Relaxed structures from a DFT study of SiHCl2 adsorbed on Si-terminated tetragonal MoSi2(112) precovered with 16.9 Si per nm²

They can include metastable forms and reference structures, such as a clean host or a free molecule. Learned potentials proposed many of the starting structures, and made any amorphous part.

A slab (Cl2HMo24Si82), relaxed in rev-vdW-DF2 with the first 48 atoms held:
109
Lattice="12.8556 0 0 -3.222 9.6417 0 0 0 27.5" pbc="T T F"
Si 3.178 3.18 6
Si 9.606 3.18 6
Si -0.039 6.394 6
Si 6.389 6.394 6
Si 3.172 9.608 6
Si 9.6 9.608 6
Si 5.609 2.397 6.673
Si 12.036 2.397 6.673
Si 2.392 5.611 6.673
Si 8.82 5.611 6.673
Si -0.825 8.825 6.673
Si 5.603 8.825 6.673
Mo 1.581 1.583 7.321
Mo 8.009 1.583 7.321
Mo 4.793 4.797 7.321
Mo 11.22 4.797 7.321
Mo 1.576 8.011 7.321
Mo 8.004 8.011 7.321
Si 3.982 0.769 7.968
Si 10.41 0.769 7.968
Si 0.765 3.983 7.968
Si 7.193 3.983 7.968
Si 3.977 7.197 7.968
Si 10.404 7.197 7.968
Si 3.196 3.199 8.641
Si 9.624 3.199 8.641
Si -0.02 6.413 8.641
Si 6.407 6.413 8.641
Si 3.191 9.627 8.641
Si 9.619 9.627 8.641
Mo 5.597 2.385 9.289
Mo 12.024 2.385 9.289
Mo 2.38 5.599 9.289
Mo 8.808 5.599 9.289
Mo -0.836 8.813 9.289
Mo 5.591 8.813 9.289
Si 1.57 1.571 9.937
Si 7.997 1.571 9.937
Si 4.781 4.785 9.937
Si 11.209 4.785 9.937
Si 1.564 7.999 9.937
Si 7.992 7.999 9.937
Si 4 0.787 10.609
Si 10.428 0.787 10.609
Si 0.784 4.001 10.609
Si 7.212 4.001 10.609
Si 3.995 7.215 10.609
Si 10.423 7.215 10.609
Mo 3.194 3.195 11.326
Mo 9.601 3.177 11.291
Mo -0.005 6.382 11.318
Mo 6.41 6.422 11.314
Mo 3.161 9.617 11.284
Mo 9.619 9.636 11.277
Si 5.579 2.403 11.879
Si 12.005 2.409 11.895
Si 2.383 5.601 11.888
Si -0.81 8.785 11.897
Si 5.586 8.814 11.922
Si 8.841 5.58 11.98
Si 1.601 1.585 12.488
Si 1.633 7.971 12.536
Si 8.009 8.079 12.472
Si 7.991 1.59 12.599
Si 4.806 4.834 12.592
Si 11.156 4.787 12.729
Mo 10.382 0.838 13.232
Mo 7.128 3.968 13.206
Mo 4.012 7.225 13.224
Mo -2.351 7.263 13.206
Mo 4.051 0.727 13.312
Mo 0.819 3.937 13.321
Si 6.778 6.386 13.815
Si 3.183 9.513 13.788
Si 9.453 9.561 13.815
Si 3.174 3.1 13.905
Si 9.454 3.18 13.859
Si 0.038 6.427 13.873
Si 2.713 5.416 14.499
Si -1.174 9.259 14.479
Si 6.026 2.085 14.552
Si 11.623 2.933 14.585
Si 5.439 9.347 14.698
Si 8.728 7.344 15.023
Si 1.118 1.988 15.152
Si 1.072 8.387 15.154
Si 6.059 4.625 15.463
Si 11.072 0.032 15.622
Si 5.378 6.905 15.646
Si -1.685 6.46 15.663
Si 0.368 4.87 15.836
Si 3.419 1.497 15.887
Si 8.235 3.882 15.896
Si 3.148 7.568 16.011
Si 3.909 3.867 16.181
Si 7.025 2.02 16.738
Si -0.893 8.498 16.69
Si 11.643 3.452 16.938
Si 4.485 9.435 16.917
Si -0.313 1.256 16.988
Si 2.362 5.509 17.021
Si 9.846 5.112 17.103
Si 6.592 8.303 17.109
Si 8.874 7.337 17.462
Si -2.539 9.122 18.351
Si 6.068 2.667 18.789
Cl 6.03 4.741 19.031
H 4.69 2.181 19.079
Cl 7.314 1.901 20.263

A slab (Cl2HMo24Si82), relaxed in rev-vdW-DF2 with the first 48 atoms held:
109
Lattice="12.8556 0 0 -3.222 9.6417 0 0 0 27.5" pbc="T T F"
Si 3.178 3.18 6
Si 9.606 3.18 6
Si -0.039 6.394 6
Si 6.389 6.394 6
Si 3.172 9.608 6
Si 9.6 9.608 6
Si 5.609 2.397 6.673
Si 12.036 2.397 6.673
Si 2.392 5.611 6.673
Si 8.82 5.611 6.673
Si -0.825 8.825 6.673
Si 5.603 8.825 6.673
Mo 1.581 1.583 7.321
Mo 8.009 1.583 7.321
Mo 4.793 4.797 7.321
Mo 11.22 4.797 7.321
Mo 1.576 8.011 7.321
Mo 8.004 8.011 7.321
Si 3.982 0.769 7.968
Si 10.41 0.769 7.968
Si 0.765 3.983 7.968
Si 7.193 3.983 7.968
Si 3.977 7.197 7.968
Si 10.404 7.197 7.968
Si 3.196 3.199 8.641
Si 9.624 3.199 8.641
Si -0.02 6.413 8.641
Si 6.407 6.413 8.641
Si 3.191 9.627 8.641
Si 9.619 9.627 8.641
Mo 5.597 2.385 9.289
Mo 12.024 2.385 9.289
Mo 2.38 5.599 9.289
Mo 8.808 5.599 9.289
Mo -0.836 8.813 9.289
Mo 5.591 8.813 9.289
Si 1.57 1.571 9.937
Si 7.997 1.571 9.937
Si 4.781 4.785 9.937
Si 11.209 4.785 9.937
Si 1.564 7.999 9.937
Si 7.992 7.999 9.937
Si 4 0.787 10.609
Si 10.428 0.787 10.609
Si 0.784 4.001 10.609
Si 7.212 4.001 10.609
Si 3.995 7.215 10.609
Si 10.423 7.215 10.609
Mo 3.194 3.195 11.327
Mo 9.601 3.177 11.291
Mo -0.005 6.382 11.318
Mo 6.41 6.422 11.313
Mo 3.162 9.617 11.284
Mo 9.62 9.636 11.277
Si 5.579 2.404 11.879
Si 12.005 2.409 11.895
Si 2.383 5.601 11.887
Si -0.81 8.785 11.897
Si 5.586 8.814 11.923
Si 8.841 5.58 11.98
Si 1.601 1.585 12.488
Si 1.633 7.972 12.536
Si 8.009 8.078 12.473
Si 7.991 1.59 12.599
Si 4.807 4.835 12.592
Si 11.156 4.787 12.729
Mo 10.382 0.838 13.232
Mo 7.128 3.969 13.205
Mo 4.012 7.225 13.225
Mo -2.351 7.263 13.207
Mo 4.052 0.727 13.311
Mo 0.819 3.938 13.32
Si 6.775 6.385 13.814
Si 3.184 9.514 13.788
Si 9.453 9.561 13.816
Si 3.173 3.102 13.905
Si 9.456 3.181 13.857
Si 0.037 6.427 13.874
Si 2.71 5.418 14.498
Si -1.172 9.257 14.478
Si 6.026 2.086 14.552
Si 11.624 2.933 14.586
Si 5.439 9.351 14.701
Si 8.727 7.342 15.023
Si 1.117 1.986 15.15
Si 1.072 8.384 15.152
Si 6.06 4.623 15.463
Si 11.071 0.029 15.622
Si 5.378 6.904 15.646
Si -1.687 6.457 15.664
Si 0.366 4.866 15.836
Si 3.417 1.5 15.888
Si 8.236 3.882 15.893
Si 3.148 7.567 16.01
Si 3.908 3.868 16.177
Si 7.032 2.018 16.735
Si -0.892 8.494 16.688
Si 11.644 3.447 16.94
Si 4.487 9.431 16.922
Si -0.312 1.252 16.987
Si 2.361 5.508 17.019
Si 9.847 5.107 17.106
Si 6.594 8.299 17.11
Si 8.874 7.331 17.462
Si -2.538 9.117 18.347
Si 6.095 2.668 18.793
Cl 6.028 4.743 19.023
H 4.731 2.164 19.117
Cl 7.384 1.936 20.246

A slab (Cl2HMo24Si82), relaxed in rev-vdW-DF2 with the first 48 atoms held:
109
Lattice="12.8556 0 0 -3.222 9.6417 0 0 0 27.5" pbc="T T F"
Si 3.178 3.18 6
Si 9.606 3.18 6
Si -0.039 6.394 6
Si 6.389 6.394 6
Si 3.172 9.608 6
Si 9.6 9.608 6
Si 5.609 2.397 6.673
Si 12.036 2.397 6.673
Si 2.392 5.611 6.673
Si 8.82 5.611 6.673
Si -0.825 8.825 6.673
Si 5.603 8.825 6.673
Mo 1.581 1.583 7.321
Mo 8.009 1.583 7.321
Mo 4.793 4.797 7.321
Mo 11.22 4.797 7.321
Mo 1.576 8.011 7.321
Mo 8.004 8.011 7.321
Si 3.982 0.769 7.968
Si 10.41 0.769 7.968
Si 0.765 3.983 7.968
Si 7.193 3.983 7.968
Si 3.977 7.197 7.968
Si 10.404 7.197 7.968
Si 3.196 3.199 8.641
Si 9.624 3.199 8.641
Si -0.02 6.413 8.641
Si 6.407 6.413 8.641
Si 3.191 9.627 8.641
Si 9.619 9.627 8.641
Mo 5.597 2.385 9.289
Mo 12.024 2.385 9.289
Mo 2.38 5.599 9.289
Mo 8.808 5.599 9.289
Mo -0.836 8.813 9.289
Mo 5.591 8.813 9.289
Si 1.57 1.571 9.937
Si 7.997 1.571 9.937
Si 4.781 4.785 9.937
Si 11.209 4.785 9.937
Si 1.564 7.999 9.937
Si 7.992 7.999 9.937
Si 4 0.787 10.609
Si 10.428 0.787 10.609
Si 0.784 4.001 10.609
Si 7.212 4.001 10.609
Si 3.995 7.215 10.609
Si 10.423 7.215 10.609
Mo 3.194 3.196 11.327
Mo 9.601 3.177 11.29
Mo -0.005 6.383 11.317
Mo 6.41 6.422 11.314
Mo 3.162 9.617 11.286
Mo 9.619 9.636 11.277
Si 5.579 2.404 11.88
Si 12.005 2.41 11.894
Si 2.383 5.602 11.887
Si -0.809 8.785 11.895
Si 5.586 8.815 11.923
Si 8.84 5.58 11.98
Si 1.6 1.585 12.486
Si 1.633 7.971 12.537
Si 8.009 8.078 12.474
Si 7.992 1.59 12.599
Si 4.808 4.835 12.593
Si 11.156 4.787 12.729
Mo 10.383 0.839 13.232
Mo 7.128 3.967 13.208
Mo 4.013 7.226 13.226
Mo -2.351 7.263 13.206
Mo 4.052 0.726 13.307
Mo 0.818 3.939 13.317
Si 6.777 6.383 13.815
Si 3.185 9.515 13.79
Si 9.455 9.562 13.815
Si 3.17 3.101 13.901
Si 9.457 3.182 13.855
Si 0.038 6.428 13.873
Si 2.711 5.416 14.496
Si -1.17 9.252 14.474
Si 6.023 2.086 14.557
Si 11.625 2.933 14.585
Si 5.441 9.352 14.702
Si 8.729 7.343 15.022
Si 1.117 1.986 15.144
Si 1.076 8.387 15.153
Si 6.06 4.621 15.471
Si 11.075 0.032 15.621
Si 5.381 6.903 15.646
Si -1.682 6.465 15.667
Si 0.368 4.869 15.834
Si 3.416 1.496 15.883
Si 8.242 3.883 15.89
Si 3.149 7.562 16.008
Si 3.906 3.861 16.172
Si 7.039 2.021 16.744
Si -0.884 8.507 16.687
Si 11.646 3.449 16.937
Si 4.487 9.429 16.921
Si -0.307 1.255 16.986
Si 2.364 5.503 17.019
Si 9.85 5.111 17.104
Si 6.599 8.299 17.105
Si 8.879 7.337 17.461
Si -2.532 9.122 18.349
Si 6.245 2.664 18.864
Cl 5.965 4.727 19.03
Cl 4.473 1.724 19.393
H 7.234 2.313 19.924

A slab (Cl2HMo24Si82), relaxed in rev-vdW-DF2 with the first 48 atoms held:
109
Lattice="12.8556 0 0 -3.222 9.6417 0 0 0 27.5" pbc="T T F"
Si 3.178 3.18 6
Si 9.606 3.18 6
Si -0.039 6.394 6
Si 6.389 6.394 6
Si 3.172 9.608 6
Si 9.6 9.608 6
Si 5.609 2.397 6.673
Si 12.036 2.397 6.673
Si 2.392 5.611 6.673
Si 8.82 5.611 6.673
Si -0.825 8.825 6.673
Si 5.603 8.825 6.673
Mo 1.581 1.583 7.321
Mo 8.009 1.583 7.321
Mo 4.793 4.797 7.321
Mo 11.22 4.797 7.321
Mo 1.576 8.011 7.321
Mo 8.004 8.011 7.321
Si 3.982 0.769 7.968
Si 10.41 0.769 7.968
Si 0.765 3.983 7.968
Si 7.193 3.983 7.968
Si 3.977 7.197 7.968
Si 10.404 7.197 7.968
Si 3.196 3.199 8.641
Si 9.624 3.199 8.641
Si -0.02 6.413 8.641
Si 6.407 6.413 8.641
Si 3.191 9.627 8.641
Si 9.619 9.627 8.641
Mo 5.597 2.385 9.289
Mo 12.024 2.385 9.289
Mo 2.38 5.599 9.289
Mo 8.808 5.599 9.289
Mo -0.836 8.813 9.289
Mo 5.591 8.813 9.289
Si 1.57 1.571 9.937
Si 7.997 1.571 9.937
Si 4.781 4.785 9.937
Si 11.209 4.785 9.937
Si 1.564 7.999 9.937
Si 7.992 7.999 9.937
Si 4 0.787 10.609
Si 10.428 0.787 10.609
Si 0.784 4.001 10.609
Si 7.212 4.001 10.609
Si 3.995 7.215 10.609
Si 10.423 7.215 10.609
Mo 3.194 3.195 11.327
Mo 9.601 3.177 11.29
Mo -0.005 6.382 11.318
Mo 6.411 6.422 11.315
Mo 3.162 9.618 11.284
Mo 9.62 9.636 11.276
Si 5.579 2.404 11.879
Si 12.006 2.409 11.895
Si 2.383 5.602 11.886
Si -0.809 8.785 11.896
Si 5.586 8.814 11.923
Si 8.841 5.58 11.98
Si 1.6 1.585 12.488
Si 1.633 7.972 12.537
Si 8.01 8.079 12.472
Si 7.992 1.59 12.601
Si 4.807 4.835 12.595
Si 11.158 4.788 12.727
Mo 10.383 0.838 13.232
Mo 7.13 3.967 13.211
Mo 4.01 7.226 13.223
Mo -2.351 7.263 13.206
Mo 4.052 0.727 13.311
Mo 0.818 3.937 13.322
Si 9.46 3.185 13.85
Si 6.783 6.385 13.816
Si 3.185 9.513 13.788
Si 9.453 9.561 13.813
Si 3.171 3.099 13.904
Si 0.038 6.428 13.875
Si 2.71 5.417 14.494
Si -1.174 9.257 14.476
Si 6.021 2.085 14.554
Si 11.624 2.931 14.59
Si 5.439 9.354 14.702
Si 8.731 7.343 15.026
Si 1.117 1.986 15.152
Si 1.07 8.388 15.156
Si 6.055 4.624 15.466
Si 11.074 0.029 15.621
Si 5.379 6.908 15.638
Si -1.685 6.46 15.665
Si 0.364 4.865 15.838
Si 3.418 1.494 15.894
Si 8.235 3.878 15.888
Si 3.147 7.566 16.003
Si 3.903 3.864 16.173
Si 7.039 2.007 16.726
Si -0.892 8.501 16.687
Si 11.643 3.444 16.944
Si 4.487 9.421 16.924
Si -0.309 1.25 16.99
Si 2.362 5.508 17.016
Si 9.848 5.104 17.1
Si 6.598 8.296 17.106
Si 8.88 7.329 17.466
Si -2.533 9.117 18.355
Si 6.135 2.745 18.756
H 5.444 4.069 18.757
Cl 4.812 1.365 19.552
Cl 7.767 2.938 20.032
